Relaxed surfaces of HfCo5 (F-43m)

Miller indices refer to the conventional cell with roughly a = 6.7 Å. A slab's termination, or an adsorbate's site, needn't be the most stable one. Unless it was free, the lattice is the bulk crystal's, which may come from another functional.

A (111) slab (15 Co and 3 Hf atoms, net moment 23.4 μB), relaxed in r2SCAN with the first 6 atoms held:
18
Lattice="4.7312 0 0 -2.3656 4.0974 0 0 0 25.1411" pbc="T T F"
Co 0 0 11.363
Co 2.366 1.366 11.844
Hf 0 2.732 12.329
Co 1.181 0.682 13.778
Co 3.55 0.682 13.778
Co 2.366 2.733 13.778
Co 2.366 1.366 7.949
Co 0 2.732 7.947
Hf 0 0 8.485
Co -1.179 2.051 9.902
Co 1.179 2.051 9.902
Co 0 4.093 9.902
Co 0 2.732 15.168
Co 0 0 15.707
Hf 2.366 1.366 16.181
Co 0 1.397 17.596
Co -1.156 3.399 17.596
Co 1.156 3.399 17.596

A (111) slab (30 Co and 6 Hf atoms, net moment 47.2 μB), relaxed in r2SCAN with the first 16 atoms held:
36
Lattice="4.7312 0 0 0 8.1948 0 0 0 26.5891" pbc="T T F"
Co 0 0 11.363
Co 2.366 4.097 11.363
Co 2.366 1.366 11.844
Co 0 5.463 11.844
Hf 0 2.732 12.329
Hf 2.366 6.829 12.329
Co 1.181 0.682 13.778
Co 3.55 0.682 13.778
Co 2.366 2.733 13.778
Co 1.184 4.779 13.778
Co 3.547 4.779 13.778
Co 0 6.831 13.778
Co 0 2.732 15.226
Co 2.366 6.829 15.226
Co 0 0 15.707
Co 2.366 4.097 15.707
Co 2.366 1.379 7.924
Co 0 2.473 7.936
Co 2.366 6.986 7.944
Hf 0 8.16 8.546
Hf 2.366 4.094 8.555
Co 0 4.096 9.836
Co 1.174 2.051 9.938
Co 3.558 2.051 9.938
Co 1.187 6.136 9.871
Co 3.544 6.136 9.871
Co 2.366 8.171 9.966
Hf 2.366 1.362 16.126
Hf 0 5.469 16.202
Co 1.178 3.377 17.622
Co 3.553 3.377 17.622
Co 2.366 5.541 17.6
Co 1.19 7.56 17.664
Co 3.541 7.56 17.664
Co 0 1.391 17.76
Co 2.366 1.363 18.632

A (110) slab (25 Co and 5 Hf atoms, net moment 38.4 μB), relaxed in r2SCAN with the first 12 atoms held:
30
Lattice="4.7312 0 0 0 6.691 0 0 0 25.6467" pbc="T T F"
Hf 0 0 11.05
Co 2.366 1.673 11.05
Co 1.181 4.181 11.05
Co 3.55 4.181 11.05
Co 0 2.51 12.231
Co 2.366 5.856 12.234
Co 1.184 0.835 13.415
Co 3.547 0.835 13.415
Hf 2.366 3.345 13.415
Co 0 5.018 13.415
Co 0 2.51 14.6
Co 2.366 5.856 14.597
Co 0 3.061 7.634
Co 2.366 5.651 7.57
Co 1.145 0.782 8.62
Co 3.586 0.782 8.62
Co 0 5.163 8.712
Hf 2.366 3.292 8.798
Co 0 2.473 9.825
Co 2.366 5.85 9.825
Hf 0 0.066 15.721
Co 2.366 1.725 15.744
Co 1.172 4.176 15.763
Co 3.56 4.176 15.763
Co 0 2.534 17.068
Co 2.366 5.756 17.1
Co 0 5.118 17.71
Co 1.138 0.733 18.046
Co 3.593 0.733 18.046
Hf 2.366 3.264 18.006

A (100) slab (40 Co and 8 Hf atoms, net moment 62.2 μB), relaxed in r2SCAN:
48
Lattice="6.691 0 0 0 6.691 0 0 0 28.382" pbc="T T F"
Co 5.018 1.673 7.951
Co 2.552 0.965 8.303
Co 0.793 2.38 8.303
Co 5.726 4.139 8.303
Co 4.311 5.898 8.303
Hf 3.279 3.412 9.212
Hf 0.066 6.625 9.212
Co 0.813 4.158 9.927
Co 2.533 5.878 9.927
Co 4.188 0.842 10.002
Co 5.849 2.503 10.002
Co 1.673 1.673 10.882
Co 5.018 5.018 10.882
Co 5.864 0.827 11.683
Co 4.173 2.518 11.683
Co 2.489 4.202 11.669
Co 0.857 5.834 11.669
Hf 3.35 0.004 12.529
Hf 6.687 3.341 12.529
Co 0.843 0.827 13.35
Co 2.502 2.519 13.35
Co 4.172 4.189 13.35
Co 5.864 5.848 13.35
Co 5.018 1.673 14.184
Co 1.673 5.018 14.198
Co 2.519 0.843 15.032
Co 0.827 2.502 15.032
Co 5.848 4.172 15.032
Co 4.189 5.864 15.032
Hf 3.341 3.35 15.853
Hf 0.004 6.687 15.853
Co 4.202 0.857 16.713
Co 5.834 2.489 16.713
Co 0.827 4.173 16.699
Co 2.518 5.864 16.699
Co 1.673 1.673 17.5
Co 5.018 5.018 17.5
Co 2.503 4.188 18.38
Co 0.842 5.849 18.38
Co 5.878 0.813 18.455
Co 4.158 2.533 18.455
Hf 3.412 0.066 19.17
Hf 6.625 3.279 19.17
Co 0.965 0.793 20.079
Co 2.38 2.552 20.079
Co 4.139 4.311 20.079
Co 5.898 5.726 20.079
Co 1.673 5.018 20.431

A (311) slab (30 Co and 6 Hf atoms, net moment 46.6 μB), relaxed in r2SCAN with the first 12 atoms held:
36
Lattice="4.7312 0 0 -2.3656 7.8459 0 0 0 26.3476" pbc="T T F"
Hf 2.366 0.713 11.535
Co 1.181 3.209 11.788
Co 3.55 3.209 11.788
Co 2.366 7.132 11.786
Co 0 5.706 12.039
Co 0 1.428 12.795
Hf 2.366 4.993 13.552
Co 0 3.565 13.803
Co -1.181 7.489 13.805
Co 1.181 7.489 13.805
Co 2.366 2.14 14.057
Co 0 5.708 14.813
Hf 0 0.115 7.688
Co 1.151 2.739 7.708
Co 3.581 2.739 7.708
Co 0 6.097 7.799
Co 2.366 5.005 8.276
Co 2.366 0.797 8.623
Hf 0 4.236 9.619
Co 2.366 2.846 9.741
Co -1.165 6.808 9.72
Co 1.165 6.808 9.72
Co 0 1.414 10.061
Co 2.366 5.019 10.79
Hf 0 1.39 15.531
Co 1.194 3.938 15.849
Co 3.538 3.938 15.849
Co 0 7.838 15.869
Co 2.366 6.386 15.995
Co 2.366 2.188 16.897
Hf 0 5.741 17.54
Co 0 2.835 17.692
Co 1.149 0.468 17.86
Co 3.582 0.468 17.86
Co 2.366 4.269 17.947
Co 2.366 6.405 18.581

A (210) slab (70 Co and 14 Hf atoms, net moment 108.2 μB), relaxed in r2SCAN:
84
Lattice="6.691 0 0 0 14.9615 0 0 0 25.4731" pbc="T T F"
Hf 6.352 14.805 7.705
Co 1.533 1.664 7.997
Co 2.372 14.113 7.993
Co 5.809 6.594 8.082
Co 3.452 7.464 8.086
Co 6.087 4.276 8.547
Co 3.984 0.503 8.639
Co 1.644 5.396 8.621
Co 0.944 7.83 8.609
Co 2.596 11.763 8.598
Co 4.92 12.773 8.66
Hf 3.568 3.061 9.03
Hf 0.063 10.459 9.066
Co 5.971 1.917 9.232
Co 2.593 9.429 9.245
Co 4.193 5.578 9.313
Co 0.792 13.067 9.292
Co 5.012 8.211 9.829
Co 0.985 3.302 9.87
Co 4.249 10.804 9.942
Co 1.632 0.657 9.986
Co 2.54 7.159 10.174
Co 5.841 14.644 10.169
Hf 6.648 5.948 10.552
Hf 3.286 13.45 10.557
Co 2.525 4.879 10.847
Co 0.827 8.592 10.835
Co 4.185 1.13 10.864
Co 5.839 12.362 10.851
Co 1.627 11.199 11.232
Co 4.99 3.739 11.296
Co 2.505 2.621 11.587
Co 4.168 6.348 11.643
Co 5.85 10.089 11.592
Co 0.79 13.81 11.65
Hf 6.668 1.542 12.001
Hf 3.316 9.013 11.975
Co 0.855 4.103 12.34
Co 4.195 11.573 12.339
Co 2.498 0.398 12.394
Co 5.855 7.876 12.357
Co 1.649 6.733 12.737
Co 5 14.213 12.737
Co 4.195 1.892 13.134
Co 5.855 5.59 13.116
Co 0.855 9.362 13.133
Co 2.498 13.068 13.079
Hf 3.316 4.453 13.498
Hf 6.668 11.923 13.472
Co 4.168 7.117 13.83
Co 0.79 14.617 13.823
Co 5.85 3.376 13.881
Co 2.505 10.845 13.886
Co 1.627 2.266 14.241
Co 4.99 9.726 14.177
Co 5.839 1.104 14.622
Co 0.827 4.873 14.638
Co 2.525 8.587 14.626
Co 4.185 12.336 14.609
Hf 3.286 0.016 14.916
Hf 6.648 7.517 14.921
Co 2.54 6.306 15.299
Co 5.841 13.783 15.304
Co 4.249 2.661 15.532
Co 1.632 12.809 15.487
Co 5.012 5.255 15.644
Co 0.985 10.164 15.603
Co 0.792 0.399 16.181
Co 2.593 4.037 16.228
Co 4.193 7.888 16.16
Co 5.971 11.549 16.241
Hf 0.063 3.006 16.408
Hf 3.568 10.405 16.443
Co 4.92 0.692 16.813
Co 3.984 12.962 16.834
Co 2.596 1.703 16.876
Co 0.944 5.635 16.864
Co 1.644 8.07 16.852
Co 6.087 9.189 16.926
Co 3.452 6.002 17.387
Co 5.809 6.872 17.392
Co 1.533 11.801 17.476
Co 2.372 14.314 17.48
Hf 6.352 13.621 17.768

A (331) slab (35 Co and 7 Hf atoms, net moment 54.9 μB), relaxed in r2SCAN with the first 16 atoms held:
42
Lattice="4.7312 0 0 2.3656 10.3115 0 0 0 25.5544" pbc="T T F"
Co 2.366 0.001 11.144
Co 3.55 5.155 11.146
Co 5.913 5.155 11.146
Co 2.366 2.714 11.721
Co 2.366 7.056 11.914
Hf 4.731 1.085 12.105
Co 4.731 3.8 12.679
Co 3.547 8.954 12.681
Co 5.915 8.954 12.681
Co 4.731 6.513 13.256
Co 2.366 0.544 13.449
Hf 2.366 4.884 13.64
Co 1.184 2.441 14.216
Co 3.547 2.441 14.216
Co 2.366 7.599 14.214
Co 0 0 14.791
Hf 2.366 10.188 7.765
Co 4.731 2.813 8.084
Co 3.602 7.74 8.176
Co 5.861 7.74 8.176
Co 4.731 9.692 8.816
Co 4.731 5.521 8.924
Hf 2.366 3.807 9.084
Co 1.201 1.363 9.545
Co 3.531 1.363 9.545
Co 2.366 6.391 9.51
Co 2.366 9.255 10.248
Co 4.731 3.24 10.36
Hf 4.731 7.632 10.61
Co 4.731 4.336 15.048
Hf 4.731 8.682 15.125
Co 2.366 1.097 15.798
Co 3.532 6.186 15.863
Co 5.93 6.186 15.863
Co 2.366 3.932 16.248
Hf 4.731 2.127 16.609
Co 2.366 8.105 16.617
Co 3.58 9.981 17.246
Co 5.883 9.981 17.246
Co 4.731 4.715 17.343
Co 4.731 7.638 17.431
Co 2.366 2.142 17.796

A (211) slab (40 Co and 8 Hf atoms, net moment 62.1 μB), relaxed in r2SCAN with the first 18 atoms held:
48
Lattice="4.7312 0 0 0 11.5891 0 0 0 25.2458" pbc="T T F"
Co 1.181 10.14 10.917
Co 3.55 10.14 10.917
Co 0 0.966 11.599
Co 2.366 2.414 11.597
Hf 0 3.863 11.599
Co 0 8.211 11.599
Co 1.184 6.277 12.283
Co 3.547 6.277 12.283
Hf 2.366 0 12.965
Co 2.366 4.348 12.965
Co 2.366 8.692 12.965
Co 0 10.14 12.963
Co 1.181 2.414 13.648
Co 3.55 2.414 13.648
Co 0 0.485 14.331
Co 0 4.829 14.331
Co 2.366 6.277 14.329
Hf 0 7.726 14.331
Co 0 2.158 7.553
Hf 2.366 3.971 7.696
Co 2.366 8.306 7.683
Co 2.366 1.13 7.921
Co 1.156 6.387 8.174
Co 3.576 6.387 8.174
Co 0 4.355 8.757
Co 2.366 10.235 8.809
Co 0 8.577 8.916
Hf 0 11.499 8.88
Co 1.161 2.426 9.571
Co 3.571 2.426 9.571
Co 0 6.253 10.239
Co 2.366 0.488 10.275
Co 2.366 4.824 10.272
Hf 2.366 7.735 10.254
Co 1.2 10.144 15.039
Co 3.531 10.144 15.039
Co 2.366 0.991 15.663
Co 0 2.422 15.699
Hf 2.366 3.895 15.679
Co 2.366 8.24 15.799
Co 1.154 6.349 16.406
Co 3.577 6.349 16.406
Co 0 8.71 16.718
Hf 0 0.011 16.936
Co 0 4.393 16.976
Co 2.366 10.186 17.075
Co 1.217 2.342 17.631
Co 3.514 2.342 17.631
